Relaxed structures: Im-3m Li(100) on Im-3m W(110)

6 cells of Li(100) on 10 of W(110), with [021] along [1-12]; the film is strained by +1.7% and −4.2% in the plane and +2.7% along its normal. The learned potential PET-MAD placed the film on the substrate, for up to three pairs of terminations. DFT then relaxed up to 6 Å on each side of the interface, with the rest of the substrate held and the rest of the film rigid, and the same atoms of each slab alone.

The interface (Li42W60), relaxed in r2SCAN+rVV10:
102
Lattice="0 7.7376 0 -9.1188 2.5792 0 0 0 38.4" pbc="T T F"
W -4.559 1.292 7.483
W -1.823 1.292 7.483
W -8.206 3.872 7.483
W -5.47 3.872 7.483
W -2.735 3.872 7.483
W 0.001 3.872 7.483
W -6.382 6.451 7.483
W -3.647 6.451 7.483
W -0.911 6.451 7.483
W -7.294 9.03 7.483
W -9.118 2.58 9.634
W -6.382 2.58 9.634
W -3.646 2.58 9.634
W -0.911 2.58 9.634
W -7.294 5.16 9.634
W -4.558 5.16 9.634
W -1.822 5.16 9.634
W -8.206 7.739 9.634
W -5.47 7.739 9.634
W -2.734 7.739 9.634
W -4.559 1.29 11.862
W -1.824 1.29 11.862
W -8.207 3.869 11.862
W -5.471 3.869 11.862
W -2.736 3.869 11.862
W 0 3.869 11.862
W -6.383 6.448 11.862
W -3.647 6.448 11.862
W -0.912 6.448 11.862
W -7.295 9.027 11.862
W 0.001 0 14.093
W -6.384 2.579 14.094
W -3.649 2.579 14.093
W -0.912 2.579 14.093
W -7.296 5.158 14.094
W -4.561 5.158 14.093
W -1.824 5.157 14.092
W -8.206 7.737 14.094
W -5.473 7.737 14.094
W -2.737 7.738 14.092
W -4.564 1.291 16.331
W -1.823 1.289 16.328
W -8.205 3.867 16.337
W -5.476 3.87 16.338
W -2.739 3.869 16.328
W -9.117 6.445 16.331
W -6.383 6.446 16.335
W -3.65 6.447 16.326
W -0.912 6.448 16.326
W -7.297 9.028 16.335
W -3.65 2.578 18.518
W -0.913 2.577 18.519
W -4.559 5.158 18.537
W -1.821 5.162 18.508
W -8.206 7.744 18.52
W -5.476 7.729 18.521
W -2.743 7.732 18.507
W -0.005 7.735 18.535
W -6.386 2.58 18.55
W -7.296 5.155 18.55
Li -1.887 1.294 20.779
Li -2.686 3.86 20.778
Li -9.087 6.462 20.773
Li -4.603 9.013 20.777
Li -8.254 3.837 20.939
Li -5.437 3.898 20.946
Li -0.941 6.417 20.868
Li -6.393 6.474 20.887
Li -3.631 6.479 20.863
Li -7.302 9.002 20.878
Li -3.698 2.308 23.14
Li -0.89 2.824 23.117
Li -3.063 4.982 23.474
Li -1.53 7.881 23.501
Li -6.526 2.336 23.572
Li -7.175 5.305 23.574
Li -4.864 7.339 23.576
Li -8.844 8.075 23.584
Li -3.806 1.656 25.773
Li -8.366 2.945 25.773
Li -0.767 3.375 25.773
Li -5.326 4.665 25.773
Li -2.287 6.384 25.773
Li -6.846 7.674 25.773
Li -1.53 1.015 27.501
Li -6.089 2.304 27.501
Li -3.049 4.024 27.501
Li -7.609 5.313 27.501
Li -0.01 5.743 27.501
Li -4.569 7.033 27.501
Li -3.809 1.665 29.232
Li -8.369 2.955 29.232
Li -0.77 3.385 29.232
Li -5.329 4.674 29.232
Li -2.289 6.394 29.232
Li -6.849 7.683 29.232
Li -1.532 1.022 31.121
Li -6.092 2.312 31.121
Li -3.052 4.032 31.121
Li -7.612 5.321 31.121
Li -0.013 5.751 31.121
Li -4.572 7.041 31.121

The strained slab of Im-3m Li(100) alone (Li42), relaxed in r2SCAN+rVV10:
42
Lattice="0 7.7376 0 -9.1188 2.5792 0 0 0 24" pbc="T T F"
Li -1.539 1.003 6.651
Li -6.098 2.293 6.651
Li -3.059 4.012 6.651
Li -7.618 5.302 6.651
Li -0.019 5.732 6.651
Li -4.578 7.021 6.651
Li -3.816 1.646 8.541
Li -8.375 2.936 8.541
Li -0.776 3.365 8.541
Li -5.335 4.655 8.541
Li -2.296 6.374 8.541
Li -6.855 7.664 8.541
Li -1.535 0.996 10.273
Li -6.094 2.285 10.273
Li -3.055 4.005 10.273
Li -7.614 5.294 10.273
Li -0.015 5.724 10.273
Li -4.574 7.014 10.273
Li -3.813 1.637 12
Li -8.372 2.927 12
Li -0.773 3.357 12
Li -5.333 4.646 12
Li -2.293 6.366 12
Li -6.852 7.655 12
Li -1.536 0.996 13.729
Li -6.095 2.285 13.729
Li -3.056 4.005 13.729
Li -7.615 5.295 13.729
Li -0.016 5.724 13.729
Li -4.575 7.014 13.729
Li -3.815 1.647 15.46
Li -8.375 2.936 15.46
Li -0.776 3.366 15.46
Li -5.335 4.656 15.46
Li -2.296 6.375 15.46
Li -6.855 7.665 15.46
Li -1.539 1.004 17.349
Li -6.098 2.293 17.349
Li -3.058 4.013 17.349
Li -7.618 5.302 17.349
Li -0.019 5.732 17.349
Li -4.578 7.022 17.349
